Relaxed structures from a DFT study of atomic O adsorbed on bare Co(0001)

They can include metastable forms and reference structures, such as a clean host or a free molecule. Learned potentials proposed many of the starting structures, and made any amorphous part.

A slab (Co64O, net moment 104.5 μB), relaxed in rev-vdW-DF2 with the first 32 atoms held:
65
Lattice="9.8918 0 0 -4.9459 8.5665 0 0 0 23.0897" pbc="T T F"
Co 0 1.428 5.019
Co 2.473 1.428 5.019
Co 4.946 1.428 5.019
Co 7.419 1.428 5.019
Co -1.237 3.569 5.019
Co 1.237 3.569 5.019
Co 3.709 3.569 5.019
Co 6.182 3.569 5.019
Co -2.473 5.711 5.019
Co 0 5.711 5.019
Co 2.473 5.711 5.019
Co 4.946 5.711 5.019
Co -3.709 7.853 5.019
Co -1.237 7.853 5.019
Co 1.237 7.853 5.019
Co 3.709 7.853 5.019
Co 1.237 0.714 7.028
Co 3.709 0.714 7.028
Co 6.182 0.714 7.028
Co 8.656 0.714 7.028
Co 0 2.855 7.028
Co 2.473 2.855 7.028
Co 4.946 2.855 7.028
Co 7.419 2.855 7.028
Co -1.237 4.997 7.028
Co 1.237 4.997 7.028
Co 3.709 4.997 7.028
Co 6.182 4.997 7.028
Co -2.473 7.139 7.028
Co 0 7.139 7.028
Co 2.473 7.139 7.028
Co 4.946 7.139 7.028
Co 0.008 1.427 9.079
Co 2.475 1.427 9.075
Co 4.941 1.426 9.077
Co 7.421 1.428 9.066
Co -1.237 3.569 9.065
Co 1.241 3.563 9.078
Co 3.705 3.561 9.078
Co 6.184 3.57 9.063
Co -2.473 5.708 9.063
Co 0.002 5.709 9.066
Co 2.475 5.71 9.063
Co 4.946 5.711 9.063
Co -3.705 7.86 9.078
Co -1.237 7.858 9.077
Co 1.237 7.852 9.063
Co 3.711 7.853 9.062
Co 6.188 0.71 11.004
Co 8.648 0.711 11.004
Co -0.044 2.88 11.004
Co 4.985 2.877 11.001
Co 7.416 2.853 11.009
Co -1.235 5.001 11.009
Co 1.236 5.006 11.004
Co 3.709 5.003 11.002
Co 6.176 5.001 11.008
Co -2.474 7.094 11.001
Co 0.007 7.136 11.004
Co 2.474 7.139 11.012
Co 4.939 7.136 11.002
Co 1.187 0.689 11.087
Co 3.759 0.685 11.089
Co 2.469 2.912 11.087
O 2.47 1.43 12.191

A slab (Co64O, net moment 106.4 μB), relaxed in vdW-DF2 with the first 32 atoms held:
65
Lattice="10.2031 0 0 -5.1016 8.8362 0 0 0 23.8165" pbc="T T F"
Co 0 1.472 5.178
Co 2.55 1.472 5.178
Co 5.102 1.472 5.178
Co 7.652 1.472 5.178
Co -1.276 3.681 5.178
Co 1.276 3.681 5.178
Co 3.826 3.681 5.178
Co 6.377 3.681 5.178
Co -2.55 5.891 5.178
Co 0 5.891 5.178
Co 2.55 5.891 5.178
Co 5.102 5.891 5.178
Co -3.826 8.1 5.178
Co -1.276 8.1 5.178
Co 1.276 8.1 5.178
Co 3.826 8.1 5.178
Co 1.276 0.736 7.25
Co 3.826 0.736 7.25
Co 6.377 0.736 7.25
Co 8.928 0.736 7.25
Co 0 2.945 7.25
Co 2.55 2.945 7.25
Co 5.102 2.945 7.25
Co 7.652 2.945 7.25
Co -1.276 5.155 7.25
Co 1.276 5.155 7.25
Co 3.826 5.155 7.25
Co 6.377 5.155 7.25
Co -2.55 7.363 7.25
Co 0 7.363 7.25
Co 2.55 7.363 7.25
Co 5.102 7.363 7.25
Co -1.265 3.676 9.35
Co 6.39 3.676 9.347
Co -2.539 5.882 9.347
Co 2.563 5.882 9.349
Co 5.114 5.883 9.35
Co 3.84 8.093 9.349
Co 0.02 1.465 9.371
Co 2.564 1.465 9.358
Co 5.106 1.462 9.37
Co 7.666 1.467 9.353
Co 1.292 3.668 9.371
Co 3.831 3.665 9.37
Co 0.012 5.882 9.353
Co -3.81 8.104 9.37
Co -1.265 8.101 9.37
Co 1.287 8.093 9.35
Co 6.401 0.722 11.349
Co 8.929 0.723 11.348
Co -0.042 2.97 11.346
Co 5.165 2.966 11.342
Co 1.287 5.16 11.348
Co 3.839 5.157 11.346
Co 6.382 5.152 11.349
Co -2.537 7.298 11.342
Co 0.024 7.35 11.349
Co 5.105 7.35 11.346
Co 1.217 0.694 11.447
Co 7.663 2.934 11.352
Co 2.558 3.017 11.447
Co -1.26 5.151 11.352
Co 2.564 7.356 11.356
Co 3.914 0.686 11.453
O 2.564 1.465 12.529

A slab (Co64O, net moment 108.8 μB), relaxed in RPBE with the first 32 atoms held:
65
Lattice="10.0524 0 0 -5.0262 8.7056 0 0 0 23.4646" pbc="T T F"
Co 0 1.451 5.101
Co 2.513 1.451 5.101
Co 5.027 1.451 5.101
Co 7.539 1.451 5.101
Co -1.257 3.627 5.101
Co 1.257 3.627 5.101
Co 3.77 3.627 5.101
Co 6.282 3.627 5.101
Co -2.513 5.804 5.101
Co 0 5.804 5.101
Co 2.513 5.804 5.101
Co 5.026 5.804 5.101
Co -3.77 7.98 5.101
Co -1.257 7.98 5.101
Co 1.257 7.98 5.101
Co 3.77 7.98 5.101
Co 1.257 0.725 7.142
Co 3.77 0.725 7.142
Co 6.282 0.725 7.142
Co 8.796 0.725 7.142
Co 0 2.901 7.142
Co 2.513 2.901 7.142
Co 5.027 2.901 7.142
Co 7.539 2.901 7.142
Co -1.257 5.079 7.142
Co 1.257 5.079 7.142
Co 3.77 5.079 7.142
Co 6.282 5.079 7.142
Co -2.513 7.255 7.142
Co 0 7.255 7.142
Co 2.513 7.255 7.142
Co 5.027 7.255 7.142
Co 0 1.455 9.231
Co 2.507 1.455 9.232
Co 5.011 1.453 9.231
Co 7.533 1.456 9.218
Co -1.265 3.632 9.214
Co 1.253 3.626 9.23
Co 3.756 3.623 9.231
Co 6.275 3.632 9.213
Co -2.521 5.807 9.213
Co -0.008 5.807 9.218
Co 2.506 5.808 9.215
Co 5.019 5.808 9.215
Co -3.773 7.994 9.231
Co -1.266 7.991 9.231
Co 1.248 7.984 9.215
Co 3.762 7.985 9.213
Co 6.282 0.725 11.179
Co 8.781 0.726 11.178
Co -0.054 2.932 11.177
Co 5.061 2.929 11.176
Co 7.53 2.903 11.183
Co -1.262 5.087 11.183
Co 1.249 5.092 11.178
Co 3.761 5.088 11.177
Co 6.268 5.087 11.18
Co -2.52 7.211 11.176
Co 0 7.255 11.179
Co 2.506 7.259 11.187
Co 5.012 7.257 11.177
Co 1.203 0.71 11.271
Co 3.81 0.702 11.276
Co 2.499 2.957 11.271
O 2.508 1.454 12.394
